Relaxed crystal structures

Gd3Nb4O3 (I4/mmm), relaxed in r2SCAN:
{"group": "I4/mmm", "cell": {"a": 3.454, "c": 28.553}, "sites": [["Gd", "2a", 0, 0, 0], ["Gd", "4e", 0, 0, 0.1507], ["Nb", "4e", 0, 0, 0.2712], ["Nb", "4e", 0, 0, 0.4247], ["O", "2b", 0, 0, 0.5], ["O", "4e", 0, 0, 0.3482]]}

Gd3Nb4O3 (I4/mmm), relaxed in r2SCAN:
{"group": "I4/mmm", "cell": {"a": 3.427, "c": 27.721}, "sites": [["Gd", "2a", 0, 0, 0], ["Gd", "4e", 0, 0, 0.406], ["O", "2b", 0, 0, 0.5], ["O", "4e", 0, 0, 0.0848], ["Nb", "4e", 0, 0, 0.1685], ["Nb", "4e", 0, 0, 0.2802]]}

Gd3Nb4O3 (P21/m), relaxed in r2SCAN:
{"group": "P2_1/m", "cell": {"a": 3.409, "b": 3.398, "c": 110.2, "beta": 90.6}, "sites": [["Gd", "2e", 0.2189, 0.25, 0.2423], ["Gd", "2e", 0.2299, 0.25, 0.2886], ["Gd", "2e", 0.2369, 0.25, 0.3335], ["Gd", "2e", 0.24, 0.25, 0.378], ["Gd", "2e", 0.2427, 0.25, 0.4219], ["Gd", "2e", 0.245, 0.25, 0.4659], ["Gd", "2e", 0.2475, 0.25, 0.5106], ["Gd", "2e", 0.2529, 0.25, 0.5554], ["Gd", "2e", 0.2612, 0.25, 0.6005], ["Gd", "2e", 0.2675, 0.25, 0.6454], ["Gd", "2e", 0.271, 0.25, 0.6901], ["Gd", "2e", 0.2737, 0.25, 0.734], ["Nb", "2e", 0.1309, 0.25, 0.9493], ["Nb", "2e", 0.1378, 0.25, 0.9204], ["Nb", "2e", 0.1921, 0.25, 0.8915], ["Nb", "2e", 0.1919, 0.25, 0.9783], ["Nb", "2e", 0.1997, 0.25, 0.1807], ["Nb", "2e", 0.2068, 0.25, 0.2102], ["Nb", "2e", 0.2235, 0.25, 0.1519], ["Nb", "2e", 0.2512, 0.25, 0.8626], ["Nb", "2e", 0.2695, 0.25, 0.0072], ["Nb", "2e", 0.2776, 0.25, 0.123], ["Nb", "2e", 0.2869, 0.25, 0.7768], ["Nb", "2e", 0.2935, 0.25, 0.8335], ["Nb", "2e", 0.2987, 0.25, 0.8047], ["Nb", "2e", 0.3372, 0.25, 0.094], ["Nb", "2e", 0.3438, 0.25, 0.0362], ["Nb", "2e", 0.3753, 0.25, 0.0651], ["O", "2e", 0.2269, 0.25, 0.2658], ["O", "2e", 0.2283, 0.25, 0.3114], ["O", "2e", 0.2307, 0.25, 0.3561], ["O", "2e", 0.2384, 0.25, 0.4002], ["O", "2e", 0.2478, 0.25, 0.4437], ["O", "2e", 0.2543, 0.25, 0.4879], ["O", "2e", 0.2557, 0.25, 0.5327], ["O", "2e", 0.2574, 0.25, 0.5779], ["O", "2e", 0.2595, 0.25, 0.6232], ["O", "2e", 0.2612, 0.25, 0.6681], ["O", "2e", 0.2693, 0.25, 0.7123], ["O", "2e", 0.2801, 0.25, 0.7554]]}

Gd3Nb4O3 (C2/m), relaxed in r2SCAN:
{"group": "C2/m", "cell": {"a": 14.143, "b": 3.456, "c": 44.589, "beta": 92.32}, "sites": [["Gd", "4i", 0.3646, 0, 0.0027], ["Gd", "4i", 0.0085, 0, 0.0614], ["Gd", "4i", 0.2794, 0, 0.0706], ["Gd", "4i", 0.6396, 0, 0.1249], ["Gd", "4i", 0.9133, 0, 0.134], ["Gd", "4i", 0.5546, 0, 0.1927], ["Gd", "4i", 0.285, 0, 0.1963], ["Gd", "4i", 0.9109, 0, 0.263], ["Gd", "4i", 0.1821, 0, 0.2663], ["O", "4i", 0.1961, 0, 0.0241], ["O", "4i", 0.5157, 0, 0.0302], ["O", "4i", 0.8548, 0, 0.0428], ["O", "4i", 0.1372, 0, 0.0913], ["O", "4i", 0.4612, 0, 0.0981], ["O", "4i", 0.7837, 0, 0.1041], ["O", "4i", 0.0661, 0, 0.1528], ["O", "4i", 0.406, 0, 0.1657], ["O", "4i", 0.7208, 0, 0.1713], ["Nb", "4i", 0.0588, 0, 0.3251], ["Nb", "4i", 0.3926, 0, 0.3242], ["Nb", "4i", 0.7303, 0, 0.3253], ["Nb", "4i", 0.2335, 0, 0.3742], ["Nb", "4i", 0.5676, 0, 0.3742], ["Nb", "4i", 0.9019, 0, 0.3739], ["Nb", "4i", 0.0739, 0, 0.4248], ["Nb", "4i", 0.4073, 0, 0.4247], ["Nb", "4i", 0.7413, 0, 0.4247], ["Nb", "4i", 0.247, 0, 0.4748], ["Nb", "4i", 0.5804, 0, 0.4748], ["Nb", "4i", 0.9136, 0, 0.4749]]}

GdO (F-43m), relaxed in r2SCAN:
{"group": "F-43m", "cell": {"a": 5.357}, "sites": [["Gd", "4a", 0, 0, 0], ["O", "4c", 0.25, 0.25, 0.25]]}

Gd3Nb4O3 (Cm), relaxed in r2SCAN:
{"group": "Cm", "cell": {"a": 14.095, "b": 3.47, "c": 58.849, "beta": 89.29}, "sites": [["Gd", "2a", 0.3644, 0, 0.002], ["Gd", "2a", -0.0022, 0, 0.0466], ["Gd", "2a", 0.2681, 0, 0.0533], ["Gd", "2a", 0.6201, 0, 0.0946], ["Gd", "2a", 0.8892, 0, 0.1014], ["Gd", "2a", 0.5235, 0, 0.1459], ["Gd", "2a", 0.2537, 0, 0.1499], ["Gd", "2a", 0.8863, 0, 0.1945], ["Gd", "2a", 0.157, 0, 0.2004], ["Gd", "2a", 0.6358, 0, 0.998], ["Gd", "2a", 1.0012, 0, 0.9535], ["Gd", "2a", 0.732, 0, 0.9466], ["Gd", "2a", 0.3803, 0, 0.9054], ["Gd", "2a", 0.11, 0, 0.8987], ["Gd", "2a", 0.4763, 0, 0.8542], ["Gd", "2a", 0.748, 0, 0.8499], ["Gd", "2a", 0.1059, 0, 0.8065], ["Gd", "2a", 0.8444, 0, 0.7987], ["Gd", "2a", 0.0125, 0, 0.6441], ["Gd", "2a", 0.2807, 0, 0.6675], ["Gd", "2a", 0.6137, 0, 0.7004], ["Gd", "2a", 0.8903, 0, 0.7105], ["Gd", "2a", 0.2263, 0, 0.7485], ["Gd", "2a", 0.4976, 0, 0.756], ["O", "2a", 0.1924, 0, 0.018], ["O", "2a", 0.5109, 0, 0.0229], ["O", "2a", 0.8476, 0, 0.032], ["O", "2a", 0.1219, 0, 0.0693], ["O", "2a", 0.4428, 0, 0.0737], ["O", "2a", 0.7661, 0, 0.0783], ["O", "2a", 0.0402, 0, 0.1154], ["O", "2a", 0.3783, 0, 0.125], ["O", "2a", 0.697, 0, 0.1292], ["O", "2a", 0.078, 0, 0.1662], ["O", "2a", 0.3989, 0, 0.1711], ["O", "2a", 0.7386, 0, 0.1792], ["O", "2a", 0.8093, 0, 0.9814], ["O", "2a", 0.4898, 0, 0.977], ["O", "2a", 0.1524, 0, 0.9675], ["O", "2a", 0.8782, 0, 0.9304], ["O", "2a", 0.5553, 0, 0.9259], ["O", "2a", 0.2342, 0, 0.9213], ["O", "2a", 0.9598, 0, 0.8841], ["O", "2a", 0.6236, 0, 0.875], ["O", "2a", 0.3058, 0, 0.8699], ["O", "2a", 0.9236, 0, 0.8332], ["O", "2a", 0.6036, 0, 0.8295], ["O", "2a", 0.2621, 0, 0.8192], ["Nb", "2a", 0.0091, 0, 0.2457], ["Nb", "2a", 0.3462, 0, 0.245], ["Nb", "2a", 0.6799, 0, 0.2468], ["Nb", "2a", 0.1776, 0, 0.283], ["Nb", "2a", 0.5098, 0, 0.2834], ["Nb", "2a", 0.8462, 0, 0.283], ["Nb", "2a", 0.0095, 0, 0.3216], ["Nb", "2a", 0.3424, 0, 0.3216], ["Nb", "2a", 0.6766, 0, 0.3214], ["Nb", "2a", 0.1747, 0, 0.3593], ["Nb", "2a", 0.508, 0, 0.3593], ["Nb", "2a", 0.8407, 0, 0.3593], ["Nb", "2a", 0.0059, 0, 0.3974], ["Nb", "2a", 0.3392, 0, 0.3977], ["Nb", "2a", 0.6727, 0, 0.3976], ["Nb", "2a", 0.1704, 0, 0.4356], ["Nb", "2a", 0.5039, 0, 0.4356], ["Nb", "2a", 0.8372, 0, 0.4357], ["Nb", "2a", 0.0017, 0, 0.4737], ["Nb", "2a", 0.3351, 0, 0.4737], ["Nb", "2a", 0.6674, 0, 0.4736], ["Nb", "2a", 0.1654, 0, 0.5119], ["Nb", "2a", 0.5001, 0, 0.5119], ["Nb", "2a", 0.8321, 0, 0.5117], ["Nb", "2a", -0.0009, 0, 0.5505], ["Nb", "2a", 0.3329, 0, 0.5489], ["Nb", "2a", 0.6612, 0, 0.5502], ["Nb", "2a", 0.1645, 0, 0.5891], ["Nb", "2a", 0.5035, 0, 0.5905], ["Nb", "2a", 0.8329, 0, 0.5856], ["Nb", "2a", 0.3426, 0, 0.6208], ["Nb", "2a", 0.6865, 0, 0.625]]}

Gd3Nb4O3 (Pm), relaxed in r2SCAN:
{"group": "Pm", "cell": {"a": 6.667, "b": 3.496, "c": 61.561, "beta": 89.15}, "sites": [["Gd", "1a", 0, 0, 0.001], ["Gd", "1b", 0.5108, 0.5, 0.9996], ["Gd", "1a", 0.326, 0, 0.0496], ["Gd", "1b", 0.8188, 0.5, 0.05], ["Gd", "1a", 0.0459, 0, 0.0989], ["Gd", "1b", 0.5391, 0.5, 0.0988], ["Gd", "1a", 0.3593, 0, 0.1481], ["Gd", "1b", 0.8594, 0.5, 0.1478], ["Gd", "1a", 0.0776, 0, 0.1969], ["Gd", "1b", 0.58, 0.5, 0.1972], ["Gd", "1a", 0.3922, 0, 0.246], ["Gd", "1b", 0.8992, 0.5, 0.2463], ["Gd", "1a", 0.1135, 0, 0.2953], ["Gd", "1b", 0.6179, 0.5, 0.295], ["Gd", "1a", 0.4418, 0, 0.3445], ["Gd", "1b", 0.9228, 0.5, 0.3445], ["Gd", "1a", 0.1651, 0, 0.3929], ["Gd", "1b", 0.6447, 0.5, 0.3923], ["Gd", "1a", 0.4616, 0, 0.4397], ["Gd", "1b", 0.962, 0.5, 0.4391], ["Gd", "1a", 0.1419, 0, 0.4881], ["Gd", "1b", 0.6413, 0.5, 0.4884], ["Gd", "1a", 0.4527, 0, 0.5376], ["Gd", "1b", 0.9562, 0.5, 0.5338], ["O", "1a", 0.3205, 0, 0.0097], ["O", "1b", 0.8264, 0.5, 0.0118], ["O", "1a", 0.0063, 0, 0.0402], ["O", "1b", 0.5048, 0.5, 0.0388], ["O", "1a", 0.6721, 0, 0.0739], ["O", "1b", 0.1948, 0.5, 0.0751], ["O", "1a", 0.3597, 0, 0.11], ["O", "1b", 0.8591, 0.5, 0.1089], ["O", "1a", 0.0419, 0, 0.1374], ["O", "1b", 0.5431, 0.5, 0.1377], ["O", "1a", 0.7215, 0, 0.1728], ["O", "1b", 0.2175, 0.5, 0.1725], ["O", "1a", 0.3962, 0, 0.2076], ["O", "1b", 0.895, 0.5, 0.2077], ["O", "1a", 0.0786, 0, 0.2352], ["O", "1b", 0.5789, 0.5, 0.2363], ["O", "1a", 0.7678, 0, 0.2714], ["O", "1b", 0.2444, 0.5, 0.2702], ["O", "1a", 0.4298, 0, 0.305], ["O", "1b", 0.9357, 0.5, 0.3066], ["O", "1a", 0.116, 0, 0.3364], ["O", "1b", 0.6138, 0.5, 0.3324], ["O", "1a", 0.7544, 0, 0.3674], ["O", "1b", 0.3361, 0.5, 0.3713], ["Nb", "1b", 0.2151, 0.5, 0.574], ["Nb", "1b", 0.6752, 0.5, 0.5736], ["Nb", "1a", 0.4413, 0, 0.5977], ["Nb", "1a", 0.9412, 0, 0.5951], ["Nb", "1b", 0.1813, 0.5, 0.6228], ["Nb", "1b", 0.6915, 0.5, 0.6226], ["Nb", "1a", 0.4293, 0, 0.6492], ["Nb", "1a", 0.9295, 0, 0.6488], ["Nb", "1b", 0.167, 0.5, 0.6743], ["Nb", "1b", 0.6681, 0.5, 0.6743], ["Nb", "1a", 0.3996, 0, 0.7004], ["Nb", "1a", 0.8992, 0, 0.7005], ["Nb", "1b", 0.1293, 0.5, 0.7263], ["Nb", "1b", 0.6287, 0.5, 0.7262], ["Nb", "1a", 0.3573, 0, 0.752], ["Nb", "1a", 0.8582, 0, 0.752], ["Nb", "1b", 0.0854, 0.5, 0.778], ["Nb", "1b", 0.5859, 0.5, 0.7779], ["Nb", "1a", 0.3149, 0, 0.8037], ["Nb", "1a", 0.8148, 0, 0.8037], ["Nb", "1b", 0.047, 0.5, 0.8295], ["Nb", "1b", 0.5467, 0.5, 0.8295], ["Nb", "1a", 0.2824, 0, 0.8558], ["Nb", "1a", 0.7842, 0, 0.8557], ["Nb", "1b", 0.0269, 0.5, 0.8815], ["Nb", "1b", 0.5261, 0.5, 0.8805], ["Nb", "1a", 0.2653, 0, 0.9074], ["Nb", "1a", 0.7804, 0, 0.9071], ["Nb", "1b", 0.0198, 0.5, 0.936], ["Nb", "1b", 0.5198, 0.5, 0.9317], ["Nb", "1a", 0.2924, 0, 0.9557], ["Nb", "1a", 0.7405, 0, 0.9551]]}

Gd3Nb4O3 (C2/m), relaxed in r2SCAN:
{"group": "C2/m", "cell": {"a": 19.785, "b": 3.511, "c": 10.7, "beta": 112.12}, "sites": [["Nb", "4i", 0.0677, 0, 0.9794], ["Nb", "4i", 0.1559, 0, 0.282], ["Nb", "4i", 0.9761, 0, 0.6089], ["Nb", "4i", 0.5424, 0, 0.1782], ["Gd", "4i", 0.7132, 0, 0.1062], ["Gd", "4i", 0.6157, 0, 0.7678], ["Gd", "4i", 0.6662, 0, 0.5237], ["O", "4i", 0.1724, 0, 0.9316], ["O", "4i", 0.2641, 0, 0.2443], ["O", "4i", 0.0961, 0, 0.6078]]}
